Relaxed surfaces of SiSr23O24 (Amm2)

Miller indices refer to the conventional cell with roughly a = 21.9 Å, b = 10.3 Å, c = 7.3 Å. A slab's termination, or an adsorbate's site, needn't be the most stable one. Unless it was free, the lattice is the bulk crystal's, which may come from another functional.

A (010) slab (48 O, 2 Si and 46 Sr atoms), relaxed in r2SCAN with the first 48 atoms held:
96
Lattice="7.3046 0 0 0 21.8471 0 0 0 23.335" pbc="T T F"
Si 0.634 0 10.458
Sr 3.953 0 10.458
O 1.653 1.365 10.458
O 5.309 2.097 10.458
Sr 7.266 3.587 10.458
Sr 3.649 3.73 10.458
O 1.778 5.453 10.458
O 5.45 5.466 10.458
Sr 3.628 7.3 10.458
Sr 7.281 7.27 10.458
O 1.803 9.102 10.458
O 5.452 9.102 10.458
Sr 3.629 10.924 10.458
Sr 7.282 10.924 10.458
O 1.803 12.745 10.458
O 5.452 12.745 10.458
Sr 3.628 14.547 10.458
Sr 7.281 14.577 10.458
O 1.778 16.394 10.458
O 5.45 16.381 10.458
Sr 3.649 18.117 10.458
Sr 7.266 18.26 10.458
O 5.309 19.751 10.458
O 1.653 20.482 10.458
O 3.849 0 12.877
Sr 5.638 1.741 12.911
Sr 5.638 20.106 12.911
O 0.019 3.638 13.03
Sr 1.811 5.445 13.047
Sr 5.464 5.445 13.047
O 3.635 7.279 13.041
Sr 1.804 9.1 13.047
Sr 5.457 9.1 13.046
O 3.631 10.924 13.047
O 7.283 10.924 13.047
Sr 1.804 12.748 13.047
Sr 5.457 12.748 13.046
O 3.635 14.568 13.041
Sr 1.811 16.402 13.047
Sr 5.464 16.402 13.047
O 0.019 18.21 13.03
O 3.672 3.638 13.064
O 7.287 7.279 13.053
O 7.287 14.568 13.053
O 3.672 18.21 13.064
O 0.197 0 13.217
Sr 1.985 1.741 13.182
Sr 1.985 20.106 13.182
Sr 1.897 1.788 7.904
Sr 1.801 5.451 7.91
Sr 5.465 5.461 7.911
Sr 1.803 9.1 7.917
Sr 5.458 9.102 7.917
Sr 1.803 12.747 7.917
Sr 5.458 12.745 7.917
Sr 1.801 16.397 7.91
Sr 5.465 16.386 7.911
Sr 1.897 20.059 7.904
O 3.714 0 7.989
Sr 5.526 1.835 8.03
O 0.037 3.609 8.008
O 3.627 3.616 7.998
O 3.641 7.269 7.976
O 7.279 7.271 7.969
O 3.628 10.924 7.972
O 7.286 10.924 7.972
O 3.641 14.578 7.976
O 7.279 14.576 7.969
O 0.037 18.238 8.008
O 3.627 18.231 7.998
Sr 5.526 20.012 8.03
O 0.1 0 8.759
O 1.681 2.129 15.528
O 1.795 5.473 15.537
O 5.421 5.455 15.537
O 1.795 9.104 15.531
O 5.454 9.104 15.531
O 1.795 12.743 15.531
O 5.454 12.744 15.531
O 1.795 16.374 15.537
O 5.421 16.392 15.537
O 1.681 19.718 15.528
O 5.528 1.37 15.596
Sr 3.561 3.601 15.616
Sr 7.292 3.723 15.56
Sr 3.627 7.272 15.583
Sr 7.277 7.303 15.586
Sr 3.627 10.924 15.585
Sr 7.28 10.924 15.585
Sr 7.277 14.544 15.586
Sr 3.627 14.576 15.583
Sr 7.292 18.124 15.56
Sr 3.561 18.246 15.616
O 5.528 20.477 15.596
Sr 0.568 0 15.741
Si 4.648 0 15.915

A (110) slab (72 O, 3 Si and 69 Sr atoms), relaxed in r2SCAN with the first 56 atoms held:
144
Lattice="7.3046 0 0 0 24.1762 0 0 0 29.4416" pbc="T T F"
O 0.197 20.924 12.228
O 1.798 2.722 12.383
O 5.43 2.711 12.378
O 3.631 8.763 12.382
O 7.283 8.763 12.382
O 1.778 14.815 12.386
O 5.45 14.803 12.38
O 3.849 20.778 12.535
Sr 1.985 22.482 13.005
Sr 3.649 16.372 13.123
Sr 3.628 4.353 13.156
Sr 7.281 4.38 13.169
Sr 1.804 10.411 13.163
Sr 5.457 10.411 13.163
Sr 7.266 16.501 13.185
Sr 5.638 22.367 13.25
O 5.309 17.848 13.823
O 1.8 6.009 13.941
O 5.455 6.008 13.941
O 3.635 12.059 13.937
O 7.287 12.053 13.948
O 3.672 24.145 13.924
O 0.019 24.131 13.955
O 1.653 18.509 14.136
Sr 1.811 1.595 14.714
Sr 5.464 1.595 14.714
Sr 3.629 7.654 14.721
Sr 7.282 7.654 14.721
Sr 1.811 13.713 14.728
Sr 5.464 13.713 14.728
Si 0.634 19.742 14.721
Sr 3.953 19.742 14.721
O 1.653 20.976 15.305
O 3.635 3.25 15.505
O 7.287 3.255 15.494
O 1.8 9.3 15.501
O 5.455 9.301 15.501
O 3.672 15.34 15.517
O 0.019 15.354 15.487
O 5.309 21.637 15.619
Sr 5.638 17.118 16.192
Sr 1.804 4.898 16.278
Sr 5.457 4.898 16.279
Sr 7.281 10.929 16.272
Sr 3.628 10.956 16.285
Sr 7.266 22.984 16.257
Sr 3.649 23.113 16.318
Sr 1.985 17.003 16.436
O 3.849 18.707 16.906
O 1.778 0.494 17.056
O 5.45 0.505 17.061
O 3.631 6.546 17.06
O 7.283 6.546 17.06
O 1.798 12.586 17.058
O 5.43 12.598 17.064
O 0.197 18.561 17.213
O 1.851 5.321 8
O 3.613 11.385 8.013
O 1.867 17.448 7.985
O 0.085 23.459 8.011
Sr 5.699 0.743 8.302
Sr 0.095 18.674 8.545
Sr 1.866 0.578 8.629
Sr 0.103 6.69 8.57
Sr 3.51 6.773 8.552
Sr 1.941 12.827 8.559
Sr 5.353 12.766 8.564
Sr 3.469 18.979 8.591
O 5.512 8.142 9.349
O 7.256 14.21 9.344
O 3.793 2.065 9.361
O 7.291 2.14 9.402
O 1.764 8.193 9.423
O 3.687 14.252 9.437
O 1.652 20.066 9.377
O 5.337 20.736 9.521
Si 4.576 22.182 9.647
Sr 1.852 3.83 9.815
Sr 3.637 9.909 9.845
Sr 1.849 15.98 9.851
Sr 0.402 22.012 9.863
Sr 5.475 3.726 10.144
Sr 7.276 9.784 10.147
Sr 5.487 15.851 10.158
O 5.371 23.242 10.629
O 3.766 17.64 10.706
O 3.695 5.479 10.756
O 7.25 5.47 10.769
O 1.754 11.538 10.76
O 5.508 11.521 10.766
O 7.272 17.552 10.761
O 1.749 23.813 10.909
Sr 3.633 1.025 11.589
Sr 1.833 7.086 11.637
Sr 5.438 7.11 11.596
Sr 3.61 13.118 11.636
Sr 0.003 13.17 11.602
Sr 1.962 19.311 11.632
Sr 0.041 1.119 11.656
Sr 5.626 19.271 11.728
Sr 5.626 20.214 17.714
Sr 0.003 2.139 17.84
Sr 3.61 2.191 17.806
Sr 1.833 8.223 17.805
Sr 5.438 8.199 17.846
Sr 0.041 14.19 17.785
Sr 1.962 20.173 17.81
Sr 3.633 14.283 17.852
O 1.749 15.672 18.532
O 1.754 3.771 18.682
O 5.508 3.787 18.675
O 3.695 9.83 18.686
O 7.25 9.839 18.673
O 3.766 21.845 18.735
O 7.272 21.933 18.68
O 5.371 16.243 18.812
Sr 7.276 5.525 19.294
Sr 5.475 11.583 19.298
Sr 5.487 23.634 19.284
Sr 3.637 5.399 19.597
Sr 1.852 11.479 19.626
Sr 0.402 17.473 19.579
Sr 1.849 23.505 19.591
Si 4.576 17.303 19.794
O 5.337 18.749 19.92
O 3.687 1.057 20.004
O 1.764 7.116 20.019
O 7.291 13.169 20.04
O 7.256 1.099 20.097
O 5.512 7.166 20.092
O 3.793 13.244 20.081
O 1.652 19.419 20.064
Sr 1.866 14.731 20.813
Sr 1.941 2.482 20.883
Sr 5.353 2.543 20.877
Sr 3.51 8.535 20.889
Sr 0.103 8.619 20.872
Sr 3.469 20.506 20.85
Sr 0.095 20.811 20.897
Sr 5.699 14.566 21.139
O 3.613 3.923 21.429
O 1.851 9.988 21.442
O 0.085 16.026 21.431
O 1.867 22.037 21.457

A (301) slab (96 O, 4 Si and 92 Sr atoms), relaxed in r2SCAN with the first 49 atoms held:
192
Lattice="10.3533 0 0 0 30.9437 0 0 0 25.7268" pbc="T T F"
O 5.177 12.632 12.212
O 5.177 7.598 12.342
O 0 2.533 12.634
O 5.177 2.557 12.629
Sr 0 5.034 12.592
Sr 5.177 15.399 12.591
O 0 18.016 12.616
Sr 2.588 17.986 12.635
O 5.177 18.01 12.64
Sr 7.765 17.986 12.635
Sr 0 20.575 12.632
O 2.594 20.576 12.643
O 7.759 20.576 12.643
O 0 23.163 12.638
Sr 2.588 23.158 12.639
O 5.177 23.161 12.64
Sr 7.765 23.158 12.639
Sr 0 25.74 12.641
O 2.588 25.739 12.642
Sr 5.177 25.74 12.641
O 7.765 25.739 12.642
O 0 28.32 12.641
Sr 2.589 28.32 12.644
O 5.177 28.321 12.639
Sr 7.765 28.32 12.644
Sr 0 30.906 12.649
O 2.594 30.895 12.647
Sr 5.177 30.885 12.627
O 7.759 30.895 12.647
Sr 2.588 2.538 12.658
Sr 7.765 2.538 12.658
O 2.605 5.083 12.673
O 7.748 5.083 12.673
Sr 5.177 5.16 12.668
Sr 2.453 12.662 12.713
Sr 7.9 12.662 12.713
O 0 13.145 12.733
O 2.605 15.393 12.668
O 7.748 15.393 12.668
Sr 0 15.474 12.718
Sr 5.177 20.596 12.653
Sr 2.724 7.616 12.826
Sr 7.63 7.616 12.826
O 2.758 10.112 12.796
O 7.595 10.112 12.796
O 0 8.117 12.857
Sr 5.177 10.039 12.87
Si 0 9.803 13.105
O 0 10.045 14.791
O 0 13.71 8.055
Si 0 15.263 8.411
O 0 10.235 9.779
Sr 5.177 7.562 10.037
Sr 0 18.088 10.041
Sr 0 2.506 10.064
Sr 5.177 2.543 10.109
Sr 2.57 5.108 10.128
Sr 7.783 5.108 10.128
Sr 0 7.78 10.107
Sr 0 12.543 10.098
O 3.65 12.708 10.145
O 6.703 12.708 10.145
O 0 15.364 10.087
Sr 2.907 15.409 10.05
Sr 7.447 15.409 10.05
Sr 5.177 18.168 10.095
Sr 2.585 20.611 10.108
Sr 7.769 20.611 10.108
Sr 0 23.181 10.099
Sr 5.177 23.186 10.099
Sr 2.586 25.75 10.105
Sr 7.767 25.75 10.105
Sr 0 28.325 10.103
Sr 5.177 28.319 10.095
Sr 2.593 30.899 10.107
Sr 7.76 30.899 10.107
O 2.571 2.558 10.187
O 7.782 2.558 10.187
O 5.177 5.118 10.164
O 0 5.182 10.151
O 5.177 15.811 10.226
O 2.583 18.015 10.184
O 7.77 18.015 10.184
O 0 20.602 10.156
O 5.177 20.685 10.173
O 2.578 23.18 10.165
O 7.775 23.18 10.165
O 0 25.759 10.164
O 5.177 25.768 10.165
O 2.587 28.336 10.168
O 7.766 28.336 10.168
O 0 30.924 10.174
O 5.177 30.918 10.168
O 2.579 7.706 10.254
O 7.775 7.706 10.254
Sr 2.564 10.117 10.281
Sr 7.789 10.117 10.281
O 5.177 10.546 10.404
Si 5.177 12.223 10.608
O 0 5.01 14.979
Sr 0 2.544 15.194
Sr 0 12.791 15.187
O 2.579 12.787 15.179
O 7.774 12.787 15.179
Sr 5.177 12.878 15.234
Sr 2.586 15.415 15.211
O 5.177 15.418 15.226
Sr 7.767 15.415 15.211
Sr 0 18.01 15.234
Sr 5.177 17.993 15.208
Sr 2.589 20.568 15.226
Sr 7.764 20.568 15.226
Sr 0 23.144 15.225
Sr 5.177 23.148 15.228
Sr 2.589 25.721 15.228
Sr 7.764 25.721 15.228
Sr 0 28.289 15.223
Sr 5.177 28.308 15.226
Sr 5.177 2.437 15.265
O 2.591 2.514 15.321
O 7.763 2.514 15.321
Sr 2.707 10.062 15.329
Sr 7.646 10.062 15.329
O 0 15.399 15.272
O 2.581 17.98 15.265
O 7.773 17.98 15.265
O 0 20.565 15.261
O 5.177 20.571 15.264
O 2.588 23.143 15.26
O 7.765 23.143 15.26
O 0 25.724 15.259
O 5.177 25.729 15.26
O 2.589 28.298 15.267
O 7.764 28.298 15.267
O 0 30.907 15.297
Sr 2.568 30.884 15.275
O 5.177 30.922 15.276
Sr 7.786 30.884 15.275
Sr 2.481 5.056 15.36
Sr 7.873 5.056 15.36
O 5.177 5.551 15.418
Sr 0 7.483 15.41
O 2.422 7.548 15.424
O 7.932 7.548 15.424
O 5.177 10.53 15.362
Si 5.177 7.243 15.633
O 5.177 7.536 17.291
O 5.177 2.477 17.728
O 2.829 5.016 17.74
O 7.524 5.016 17.74
Sr 5.177 10.26 17.735
O 0 12.804 17.662
Sr 2.602 12.824 17.73
O 5.177 12.845 17.671
Sr 7.752 12.824 17.73
O 2.593 15.386 17.697
O 7.76 15.386 17.697
O 0 17.975 17.71
O 5.177 17.976 17.707
O 2.587 20.553 17.712
O 7.766 20.553 17.712
O 0 23.13 17.712
O 5.177 23.133 17.712
O 2.592 25.703 17.712
O 7.761 25.703 17.712
O 0 28.255 17.712
O 5.177 28.279 17.707
O 2.586 30.841 17.722
O 7.767 30.841 17.722
O 0 7.981 17.774
O 2.582 10.268 17.783
O 7.772 10.268 17.783
Sr 0 15.404 17.76
Sr 5.177 15.428 17.77
Sr 2.587 17.986 17.771
Sr 7.766 17.986 17.771
Sr 0 20.566 17.78
Sr 5.177 20.56 17.774
Sr 2.589 23.134 17.776
Sr 7.765 23.134 17.776
Sr 0 25.7 17.781
Sr 5.177 25.698 17.777
Sr 2.615 28.261 17.79
Sr 7.738 28.261 17.79
Sr 5.177 30.83 17.827
Sr 2.687 2.562 17.917
Sr 7.667 2.562 17.917
Sr 2.368 7.461 17.875
Sr 7.986 7.461 17.875
Sr 0 30.675 17.884
Sr 5.177 5.031 17.992
Sr 0 10.304 18.066

A (120) slab (72 O, 3 Si and 69 Sr atoms), relaxed in r2SCAN with the first 61 atoms held:
144
Lattice="7.3046 0 0 -3.6523 22.4521 0 0 0 30.512" pbc="T T F"
O -0.017 4.098 12.324
O 3.635 4.101 12.312
Sr 3.649 15.242 12.298
Sr -0.039 15.381 12.331
Sr 1.804 5.87 12.738
Sr 5.457 5.871 12.737
O -1.996 16.831 12.675
O 1.653 17.543 12.843
O -0.021 7.645 13.158
O 3.631 7.645 13.158
Si 0.634 18.871 13.158
Sr 3.953 18.871 13.158
O 1.653 20.2 13.473
Sr 1.804 9.42 13.579
Sr 5.457 9.42 13.578
O -1.996 20.911 13.641
Sr -0.003 0.049 14.018
O -0.017 11.19 14.004
O 3.635 11.193 13.992
Sr -0.039 22.362 13.985
O 1.798 1.738 14.418
O 5.43 1.725 14.415
Sr -1.841 12.976 14.421
Sr 1.811 12.976 14.421
Sr -0.024 3.523 14.841
Sr 3.628 3.494 14.834
O 0.019 14.739 14.821
O 3.672 14.731 14.854
Sr -1.667 16.611 15.143
O 1.8 5.276 15.257
O 5.455 5.276 15.257
Sr 1.985 16.549 15.407
O 3.849 18.314 15.511
Sr -0.023 7.049 15.677
Sr 3.629 7.049 15.677
O 0.197 18.235 15.842
Sr -1.667 20 15.946
O 1.8 8.821 16.096
O 5.455 8.821 16.097
Sr 1.985 19.938 16.21
Sr -0.024 10.574 16.512
Sr 3.628 10.603 16.519
O 0.019 21.818 16.499
O 3.672 21.81 16.532
Sr 1.811 1.121 16.932
Sr 5.464 1.121 16.932
O -1.875 12.372 16.938
O 1.798 12.359 16.935
O -0.017 2.907 17.349
Sr -0.003 14.048 17.335
O 3.635 2.904 17.361
Sr 3.613 14.187 17.368
O 1.656 15.638 17.712
Sr 1.804 4.677 17.774
Sr 5.457 4.677 17.775
O -1.999 16.349 17.88
O -0.021 6.452 18.195
O 3.631 6.452 18.195
Sr 0.301 17.678 18.195
Si 4.287 17.678 18.195
O -1.999 19.006 18.51
Sr 1.799 7.564 7.732
Sr 0.073 20.263 8.036
O -1.977 18.92 8.17
O 0.168 9.049 8.271
O 3.442 9.043 8.268
Sr 5.46 10.52 8.519
Sr 1.809 10.813 8.656
Si -3.168 19.933 8.68
O 1.403 22.155 8.711
O -2.324 21.448 8.811
Sr 7.12 1.023 8.977
Sr 3.543 1.356 9.093
O -0.043 12.427 9.095
O 3.7 12.414 9.101
Sr -1.831 14.108 9.4
Sr 1.834 14.162 9.441
O 1.654 2.895 9.487
O 5.365 2.928 9.501
Sr -0.101 4.616 9.846
Sr 3.632 4.696 9.889
O 1.779 6.441 9.932
O 0.169 15.906 9.934
O 3.658 15.851 9.936
Sr 1.976 17.663 10.008
Sr -1.631 17.567 10.152
O 0.269 19.475 10.251
O 5.42 6.337 10.361
O 3.917 19.499 10.435
Sr -0.075 8.22 10.579
Sr 3.669 8.236 10.583
Sr 1.91 21.186 10.854
O 5.453 9.971 11.021
O 1.806 10.013 11.099
Sr -1.589 21.101 11.187
O -0.062 0.552 11.478
O 3.627 0.564 11.514
Sr -0.03 11.783 11.494
Sr 3.648 11.757 11.49
Sr 1.752 2.29 11.915
Sr 5.44 2.299 11.933
O 1.784 13.546 11.907
O -1.838 13.557 11.904
Sr 1.807 8.231 18.583
Sr 5.457 8.227 18.583
O 1.65 19.692 18.655
O -0.024 10.011 19.046
Sr 3.61 21.195 18.995
Sr 0.014 21.365 19.02
O 3.643 10.008 19.053
O 1.767 0.517 19.4
Sr -1.846 11.771 19.411
O 5.459 0.573 19.508
Sr 1.816 11.778 19.453
O 3.764 17.28 19.836
Sr -0.055 2.328 19.927
Sr 3.681 2.376 19.943
O 0.043 13.57 19.926
O 3.624 13.565 19.912
Sr 1.923 15.45 20.078
O 5.454 4.222 20.15
Sr -1.711 15.364 20.48
O 1.808 4.103 20.563
O 0.131 17.114 20.59
Sr -0.057 5.898 20.686
Sr 3.667 5.908 20.689
O 1.808 7.671 20.985
O 5.46 7.674 21.003
Sr -1.746 18.794 21.047
Sr 1.852 18.96 20.973
O -0.011 20.538 21.356
O 3.719 20.485 21.362
Sr -0.007 9.35 21.495
Sr 3.626 9.351 21.5
O 5.468 11.119 21.835
O 1.81 11.175 21.873
Sr -1.851 22.185 21.861
Sr 5.452 0.087 22.011
O 0.161 1.479 22.227
O 3.451 1.486 22.216
Sr -0.127 12.772 22.329
Sr 3.762 12.775 22.313
O -1.844 14.28 22.544
Sr 1.801 2.987 22.807
